Relaxed structures: amorphous In20Si14Se66

A learned potential made each cell by melting and quenching, and DFT then relaxed it at 0 K.

A cell of the glass, with its volume free (20 In, 66 Se and 14 Si atoms), relaxed in r2SCAN+rVV10:
100
Lattice="14.3065 0 0 0 14.3065 0 0 0 14.3065" pbc="T T T"
Se 4.453 1.466 0.01
Se 11.4 2.387 0.204
Si 0.267 4.64 0.24
Se 1.313 13.434 0.237
Si 13.276 7.375 0.354
Si 11.53 10.444 0.486
Se 12.15 12.643 0.479
Se 7.818 1.967 0.779
Se 1.129 6.76 0.753
In 1.833 1.718 0.879
Se 7.876 13.977 1.345
Si 9.839 2.63 1.758
Se 4.297 4.221 1.928
Se 4.654 7.92 1.867
Se 4.823 12.098 1.934
Se 0.18 3.416 2.127
Se 11.869 7.408 2.166
In 4.924 0.429 2.333
Se 9.132 4.75 2.269
Se 1.034 10.118 2.293
In 2.225 12.492 2.615
Se 11.666 9.686 2.688
In 6.703 4 2.902
Se 7.91 9.243 2.943
Si 4.179 6.116 3.15
Se 2.605 0.751 3.415
Se 10.305 1.235 3.534
Si 8.254 0.246 3.56
Si 6.023 8.331 3.672
In 6.464 11.271 3.846
Se 6.508 1.653 4.219
Se 2.235 6.603 4.276
Si 0.252 10.51 4.36
Se 12.771 11.97 4.428
Se 6.016 6.138 4.624
Se 12.219 4.481 4.87
Se 8.257 12.807 4.932
Se 14.086 1.459 4.97
Se 9.638 7.04 5.046
Se 5.053 9.603 5.266
Se 2.054 11.725 5.288
Se 14.047 8.64 5.494
Se 3.684 3.603 5.826
In 0.11 13.39 5.91
Si 10.58 5.281 6.158
Si 2.754 5.64 6.246
In 11.857 2.286 6.339
Se 9.315 3.344 6.59
Se 11.035 14.037 6.707
In 1.131 2.453 6.983
Si 9.86 7.988 7.137
Se 2.869 0.583 7.446
Se 0.787 5.246 7.363
Se 10.531 10.121 7.379
In 13.123 9.923 7.534
Se 7.651 7.96 7.715
Se 4.027 6.92 7.829
Se 6.674 0.81 8.144
In 4.74 2.649 8.098
Se 11.112 6.333 8.118
Se 2.728 8.917 8.1
Se 14.099 12.404 8.329
Se 13.269 2.807 8.563
Se 6.487 4.749 8.693
Se 4.74 11.863 8.833
Se 10.309 13.885 8.904
In 8.25 2.797 9.117
In 2.308 12.806 9.186
In 2.32 5.516 9.517
Se 13.533 8.367 9.594
Si 7.839 8.539 9.893
Si 1.383 8.687 10.017
Se 8.02 10.82 10.035
In 11.898 1.269 10.107
Se 3.35 3.314 10.306
In 5.509 14.093 10.352
Se 10.347 3.42 10.64
Se 5.764 8.047 10.794
Se 9.574 7.604 11.011
Se 2.951 0.193 11.105
In 5.383 10.669 11.103
Se 1.433 10.754 11.147
Se 12.023 11.492 11.085
In 5.671 4.331 11.159
Se 2.046 7.109 11.481
Se 6.926 2.087 11.573
In 9.92 10.11 11.728
Se 13.256 0.463 12.134
Se 9.538 13.806 12.156
Se 6.18 12.738 12.576
Si 11.688 13.192 12.573
In 9.46 2.06 12.703
Se 3.185 10.491 12.698
Se 1.387 3.421 13.058
Se 6.119 6.131 13.062
In 3.665 13.307 13.349
Se 13.128 9.333 13.515
Se 12.574 5.478 13.638
Se 8.199 5.647 13.724
Se 9.376 10.16 14.241

A cell of the glass, with its volume free (20 In, 66 Se and 14 Si atoms), relaxed in r2SCAN+rVV10:
100
Lattice="14.2451 0 0 0 14.2451 0 0 0 14.2451" pbc="T T T"
Se 12.603 2.469 0.166
Se 9.905 12.065 0.27
In 5.159 11.913 0.582
Se 1.002 8.937 0.681
Se 2.603 12.432 0.812
Se 6.485 6.318 0.937
Si 0.141 1.267 0.992
Se 9.652 4.214 0.957
Se 12.095 6.762 1.223
Se 4.685 9.492 1.525
Se 6.821 13.595 1.638
Si 2.55 10.299 1.682
Si 11.275 3.001 1.937
Se 13.638 13.65 2.04
Se 5.494 2.937 2.093
Se 8.949 8.686 2.196
Se 1.719 2.221 2.293
In 8.095 2.743 2.477
Si 11.066 8.168 2.734
Si 6.002 5.175 2.824
Si 0.226 8.869 2.84
Se 10.156 1.183 2.923
Se 12.453 9.981 3.024
In 1.741 13.981 3.192
Si 12.683 5.937 3.284
Se 12.643 3.705 3.661
Se 0.516 6.762 3.755
Se 1.778 10.235 3.842
Se 9.11 12.398 3.975
Se 4.295 13.853 4.016
Se 7.889 4.939 4.121
Se 4.357 5.983 4.139
In 8.53 9.796 4.495
Se 11.107 6.895 4.621
Se 6.026 10.618 5.07
Se 7.132 1.501 5.269
In 9.755 1.218 5.745
In 6.853 13.133 5.704
Se 11.992 13.735 5.661
Se 1.461 13.264 5.931
In 6.144 5.86 5.999
Si 10.214 12.336 5.962
Si 3.482 0.081 6.069
Se 7.942 7.816 6.401
Se 3.362 2.331 6.462
Se 10.488 10.117 6.492
Se 10.279 3.517 6.801
Se 14.012 2.389 6.931
Se 0.877 8.488 6.874
Si 6.225 9.251 6.941
Se 4.398 7.964 7.161
Se 12.907 5.531 7.447
Se 8.901 13.329 7.511
Se 4.982 13.6 7.674
In 5.735 1.985 7.767
In 13.775 14.044 7.79
Se 11.55 7.309 8.186
Se 6.321 4.633 8.284
Se 13.381 11.216 8.383
Se 2.765 5.082 8.538
Si 1.096 9.99 8.527
Se 2.921 11.283 8.634
In 0.667 6.634 8.743
In 1.63 2.643 8.757
In 12.233 3.204 8.823
Se 6.592 10.523 8.796
In 8.727 3.794 8.882
In 9.199 9.958 8.908
Se 11.618 0.567 9.345
Se 7.833 1.372 9.557
In 4.121 9.116 9.564
Se 1.316 0.07 9.804
Se 4.156 2.344 10.179
Se 8.861 7.656 10.237
Se 1.303 8.694 10.454
Se 10.101 11.746 10.588
In 11.451 6.714 10.72
Se 14.114 3.404 10.848
Se 10.488 4.201 10.756
In 12.631 10.965 10.881
In 3.737 4.891 10.995
Se 5.243 7.083 10.967
Se 14.074 5.724 11.207
Se 12.144 0.55 11.633
Si 7.026 1.742 11.7
Se 4.954 0.732 11.754
Si 0.116 14.091 11.761
Se 6.97 3.974 12.039
Se 3.529 9.998 12.116
Se 7.967 8.49 12.257
Se 12.116 8.776 12.352
Se 0.15 11.949 12.473
Se 6.497 12.098 12.566
In 9.84 10.183 12.76
Se 8.656 0.938 13.083
Se 4.497 8.166 13.087
Se 1.355 1.072 13.233
Se 2.88 4.722 13.387
In 5.322 4.274 14.04
Si 7.976 13.145 13.958

A cell of the glass, with its volume free (20 In, 66 Se and 14 Si atoms), relaxed in r2SCAN+rVV10:
100
Lattice="14.2696 0 0 0 14.2696 0 0 0 14.2696" pbc="T T T"
Se 1.595 5.873 0.34
Se 5.484 11.973 0.277
Se 13.767 0.334 0.466
Se 4.523 8.124 0.837
Si 1.703 0.373 1.165
Se 7.874 2.892 1.436
Se 12.984 8.17 1.377
In 11.87 5.855 1.56
In 13.338 2.723 1.916
Se 8.758 12.769 1.89
Se 2.164 12.595 2.132
In 8.193 9.2 2.344
Si 6.493 12.239 2.32
Se 1.744 2.362 2.35
In 8.846 0.986 2.792
Se 7.61 6.532 2.758
Se 11.516 1.042 3.241
Se 9.834 5.726 3.357
Se 10.491 9.554 3.394
In 14.062 7.233 3.618
Se 6.257 10.373 3.564
Se 5.657 13.924 3.577
Se 13.086 4.765 3.729
Se 3.496 4.788 3.891
Se 2.101 8.303 3.894
Si 1.315 12.619 4.239
Se 13.938 10.99 4.298
Si 10.387 7.712 4.628
Se 0.331 0.308 4.776
Si 3.231 6.704 4.997
Si 7.019 6.507 5.104
Se 8.658 1.205 5.424
Si 10.99 1.169 5.512
Se 5.197 7.804 5.517
Se 3.067 11.859 5.522
Se 7.14 4.356 5.696
Se 12.351 7.594 5.691
In 7.111 13.222 5.678
In 4.611 3.836 6.033
Se 8.841 11.367 6.11
Se 4.062 1.244 6.232
Se 8.689 7.669 6.182
Se 11.673 3.076 6.449
Se 11.844 13.546 6.51
Se 13.954 10.502 6.595
In 1.511 0.813 7.016
Se 2.034 6.428 6.958
Si 1.788 11.248 7.299
Se 9.976 12.667 7.683
Se 0.585 2.943 8.102
Se 3.637 5.127 8.133
Se 6.23 13.264 8.147
Si 5.03 0.855 8.334
Se 2.986 9.84 8.597
Se 1.105 13.001 8.563
Se 13.073 6.864 8.699
In 12.241 2.219 8.85
Se 6.172 2.821 8.805
Se 6.397 7.54 8.755
Se 9.004 5.138 9.115
Se 9.421 1.537 9.545
Se 9.577 9.094 9.706
Se 3.47 0.534 9.922
In 2.58 3.074 9.875
In 10.882 6.678 10.093
Se 13.213 10.501 10.24
Se 12.806 0.03 10.275
In 1.171 9.008 10.263
Se 0.447 6.493 10.381
Si 7.445 8.598 10.464
Si 9.712 3.554 10.566
In 5.653 6.017 10.73
Se 11.942 3.896 10.855
Se 5.207 3.441 10.955
Se 6.087 10.341 11.041
Se 9.167 12.105 11.379
In 10.462 0.075 11.468
Se 3.422 7.059 11.604
Se 1.001 3.179 12.013
In 10.872 10.011 11.98
In 0.228 0.668 12.194
Se 1.511 12.661 12.17
Se 7.495 7.13 12.252
Si 14.069 11.172 12.285
Se 8.655 4.013 12.536
Se 11.367 7.396 12.606
Se 7.001 0.768 12.659
Se 1.239 9.454 12.928
In 13.993 7.225 13.148
In 6.111 9.333 13.449
Se 12.319 11.507 13.638
In 7.875 12.744 13.586
Si 8.534 2.045 13.682
Si 3.672 6.476 13.783
Se 10.507 0.938 13.901
Se 4.894 4.537 13.925
Se 3.37 0.674 13.968
In 2.635 3.236 14.147
Se 8.623 9.854 14.148
Se 12.348 4.036 14.177

A cell of the glass, with its volume free (20 In, 66 Se and 14 Si atoms), relaxed in r2SCAN+rVV10:
100
Lattice="14.4852 0 0 0 14.4852 0 0 0 14.4852" pbc="T T T"
Se 5.871 3.52 0.079
Se 7.423 0.385 0.44
Si 2.316 1.343 0.518
Se 12.025 10.797 0.536
Se 8.609 11.281 0.461
Se 12.818 5.477 0.552
Se 12.909 7.925 0.871
Si 10.09 9.583 0.915
Se 0.582 14.385 0.925
Se 1.801 3.493 1.036
Si 5.907 1.708 1.518
Se 4.014 0.443 1.76
Se 10.961 0.924 2.282
Se 12.15 4.61 2.644
Se 8.441 5.322 2.58
In 9.449 2.886 2.842
Se 13.464 8.159 3.132
Se 1.333 8.51 3.158
Se 9.888 9.045 3.162
Se 4.181 5.747 3.348
In 1.275 3.005 3.497
Se 4.313 9.438 3.511
Se 6.82 2.13 3.583
In 10.536 6.43 3.718
In 11.893 10.684 3.895
Se 13.96 12.266 3.906
In 6.488 4.836 4.31
Se 6.703 12.209 4.366
Se 9.998 12.628 4.41
In 1.471 10.62 4.621
Se 14.084 1.275 4.725
Si 4.701 7.517 4.712
Se 3.075 12.65 4.655
In 11.408 0.579 4.771
Se 3.123 2.019 5.033
Se 0.603 5.111 4.984
Si 4.785 11.22 4.979
Se 6.886 7.468 5.304
Se 10.51 3.084 5.457
In 13.126 3.563 5.87
In 3.135 4.546 6.063
Se 10.538 7.076 6.257
Si 10.551 12.093 6.542
Se 3.403 7.286 6.617
Se 11.958 10.288 6.577
In 13.916 12.287 6.637
Se 5.724 4.067 6.705
In 6.824 12.859 6.881
In 1.284 1.533 6.993
Se 1.068 10.201 7.197
Se 5.088 10.548 7.156
Se 11.77 13.925 7.222
Se 11.777 5.514 7.451
In 5.761 6.514 7.707
Se 4.582 14.172 7.883
Se 7.952 0.624 8.032
Se 8.902 11.442 7.973
In 2.957 11.883 8.213
Se 0.947 13.759 8.218
Se 13.365 2.551 8.311
Se 2.578 3.379 8.469
Se 8.625 4.326 8.487
Se 13.692 6.69 8.528
Se 7.137 8.287 9.023
Si 6.264 0.01 9.387
In 0.378 4.362 9.431
Se 10.738 8.373 9.678
In 9.029 6.471 9.823
Se 4.542 5.574 10.085
In 6.724 4.129 10.19
Se 10.837 0.608 10.301
Se 2.297 8.219 10.337
In 9.277 12.985 10.253
Si 12.335 7.054 10.489
Se 2.916 11.924 10.849
Se 6.724 12.78 10.772
Se 5.608 1.724 10.889
Se 11.516 5.055 11.179
In 5.866 7.525 11.208
Se 7.928 1.896 11.61
Se 10.599 11.124 11.605
Si 3.094 9.881 11.761
Se 0.904 4.926 11.913
Si 1.051 7.167 11.979
Se 13.504 8.306 11.966
Se 13.84 13.144 12.033
Si 12.057 0.128 12.115
Se 7.733 5.813 12.126
Se 5.157 9.473 12.644
Se 2.396 1.148 12.711
Se 13.197 2.013 12.759
Si 0.281 0.397 13.186
In 10.372 5.649 13.516
Se 1.706 9.923 13.619
Si 10.422 11.926 13.67
Si 7.715 2.361 13.851
Se 10.628 14.144 13.859
Se 2.001 7.606 14.002
Se 9.345 8.008 13.981
Se 9.806 3.145 14.274

A cell of the glass, with its volume free (20 In, 66 Se and 14 Si atoms), relaxed in r2SCAN+rVV10:
100
Lattice="14.4349 0 0 0 14.4349 0 0 0 14.4349" pbc="T T T"
Se 13.146 0.676 0.174
Se 14.043 4.334 0.226
Se 5.192 12.804 0.229
In 5.284 5.66 0.251
Se 0.472 9.348 0.326
Si 12.348 2.813 0.421
Se 5.435 8.43 0.352
Se 9.649 14.109 0.677
Si 10.68 12.071 0.811
In 3.017 9.589 0.915
Se 5.581 1.914 1.633
Se 2.818 5.134 1.563
Se 9.15 10.585 1.592
Si 5.202 14.109 2.046
In 2.873 2.46 2.053
Se 1.993 12.105 2.068
Se 11.155 3.113 2.332
Se 13.976 5.423 2.34
Se 12.34 11.784 2.358
Si 5.566 8.076 2.633
Se 6.181 5.835 2.822
Se 11.734 8.024 2.853
Si 10.893 10.123 3.047
Se 3.148 13.898 3.158
Se 0.221 1.946 3.373
Se 3.435 8.502 3.377
Si 13.056 3.597 3.451
Se 6.763 13.374 3.473
Se 6.978 9.391 3.776
In 3.659 5.619 4.029
Se 3.824 2.811 4.556
Se 8.697 2.498 4.9
Se 8.609 6.013 4.923
Se 11.967 0.104 5.074
In 10.611 7.695 5.177
Se 1.249 5.854 5.327
Se 10.213 10.316 5.256
In 1.417 3.215 5.365
Se 12.492 4.124 5.548
Se 1.186 13.292 5.818
In 6.089 14.402 5.764
In 6.881 7.853 5.879
Se 12.998 10.071 5.93
Se 0.992 9.5 5.985
Se 6.751 2.48 6.209
Se 4.279 11.041 6.186
Se 4.889 6.241 6.307
In 9.725 0.586 6.392
In 13.114 12.592 6.445
Se 8.246 12.903 6.449
Si 2.059 11.346 6.638
In 9.842 4.428 6.766
In 12.776 1.666 7.114
Se 11.301 6.679 7.512
In 2.49 6.357 7.601
Se 0.727 2.483 7.719
Se 4.383 0.001 7.773
Se 7.853 9.213 7.82
Si 4.36 12.2 8.186
Se 10.515 2.292 8.305
Se 7.678 5.102 8.438
In 1.266 14.326 8.482
Se 13.099 13.808 8.747
In 9.158 7.314 8.967
Se 2.193 11.74 8.971
In 8.012 12.364 9.026
Se 3.45 4.307 9.094
Se 14.417 6.354 9.112
Se 3.091 8.332 9.273
Se 7.932 0.466 9.674
Se 10.237 11.204 9.745
Se 5.719 11.328 9.722
Si 1.185 7.778 10.448
In 1.231 4.452 10.535
Se 7.628 4.087 10.594
In 4.277 6.131 10.827
Se 1.939 0.912 10.861
Se 14.278 9.522 11.008
Se 0.047 2.272 11.226
Se 6.331 7.584 11.225
Se 9.851 7.072 11.434
Se 4.931 14.324 11.536
Se 10.962 14.356 11.451
Si 10.092 12.255 11.732
Si 7.211 14.409 11.746
Si 7.886 6.036 11.878
Se 1.898 6.506 12.23
Se 7.912 12.294 12.444
Se 3.244 10.527 12.709
Se 0.345 12.622 12.722
Se 4.205 4.199 12.786
Si 0.977 10.435 12.818
Se 7.656 1.728 13.058
Se 10.796 2.886 13.21
Se 11.489 11.24 13.249
In 4.97 1.759 13.433
Si 11.079 0.64 13.599
Se 7.855 5.398 14.032
In 2.57 13.141 14.102
Se 2.315 1.358 14.158

A cell of the glass, with its volume free (20 In, 66 Se and 14 Si atoms), relaxed in r2SCAN+rVV10:
100
Lattice="14.4156 0 0 0 14.4156 0 0 0 14.4156" pbc="T T T"
In 0.322 5.123 0.123
Se 4.96 5.504 0.089
Se 10.178 3.924 0.236
In 10.991 6.465 0.229
Se 1.964 7.445 0.224
In 4.046 10.428 0.168
Se 8.848 11.944 0.239
In 1.03 1.378 0.312
Se 4.64 13.293 0.273
Se 14.173 13.666 0.886
Se 10.186 8.724 1.241
Se 7.331 2.147 1.269
Se 2.209 3.422 1.535
Se 10.848 0.575 1.701
In 12.206 2.911 1.861
Se 12.866 5.53 2.087
In 1.669 12.178 2.086
Si 1.952 8.146 2.373
Se 3.787 13.753 2.36
Se 8.076 5.54 2.455
Se 14.154 8.761 2.623
Se 3.417 9.891 2.715
Se 11.761 11.498 2.703
In 4.618 5.747 2.784
Si 7.148 3.448 3.081
Se 6.672 7.221 3.285
In 12.911 13.931 3.294
Se 14.043 2.028 3.647
In 9.402 0.243 3.809
Se 2.368 6.475 3.817
Se 5.139 3.503 4.013
Se 7.948 12.464 4.01
Se 10.465 3.901 4.311
In 13.494 10.579 4.537
Se 0.715 12.585 4.501
In 10.034 10.877 4.574
Se 8.525 2.631 4.845
Se 9.623 8.409 5.172
In 12.202 2.286 5.469
Se 13.909 5.956 5.649
Se 11.298 14.287 5.564
Se 4.762 10.857 5.767
Se 14.081 8.202 6.349
In 6.803 12.308 6.449
Se 11.847 11.179 6.534
Se 6.464 8.033 7.043
In 11.416 8.561 7.071
Se 2.794 7.966 7.286
Si 4.65 9.338 7.422
Se 6.155 0.171 7.493
Se 2.782 3.468 7.611
Se 6.572 4.341 7.626
Se 10.956 5.93 7.626
Si 13.068 5.184 7.688
Se 13.185 2.896 7.767
Se 0.778 10.874 7.802
Se 13.34 13.889 8.129
Se 8.619 11.956 8.288
Se 9.264 1.498 8.416
Se 2.56 14.045 8.46
Si 6.404 6.375 8.64
Si 4.652 4.03 8.817
Si 7.943 14.07 8.81
Si 2.172 9.462 8.913
Si 2.756 1.78 9.18
In 11.569 0.895 9.338
Se 0.136 5.598 9.334
Se 4.256 10.23 9.496
Si 0.589 14.217 9.64
Se 8.275 7.114 9.671
Se 11.717 9.272 9.743
Se 4.599 6.014 9.986
In 13.808 10.904 10.018
Se 4.765 2.207 10.159
Se 0.962 1.853 10.63
In 13.354 7.455 10.558
Se 11.016 5.033 10.86
Se 1.197 8.965 10.942
Se 7.732 14.231 11.116
Si 8.846 5.577 11.286
Se 0.121 12.933 11.424
Se 7.753 3.548 11.591
Se 6.296 12.428 11.713
Se 11.528 0.672 11.884
Se 9.233 9.904 11.918
In 10.357 2.881 12.224
Se 2.04 4.6 12.42
Si 7.573 11.014 12.995
Se 3.178 0.353 13.112
Se 8.451 6.754 13.192
Se 13.144 7.058 13.161
Se 12.38 10.957 13.408
Se 6.063 9.352 13.492
Se 4.71 2.075 13.58
Se 13.472 2.831 13.849
Si 3.371 3.902 14.033
Si 10.288 10.242 13.951
Se 1.67 11.175 13.955
In 7.48 4.462 14.226
In 14.171 9.297 14.408
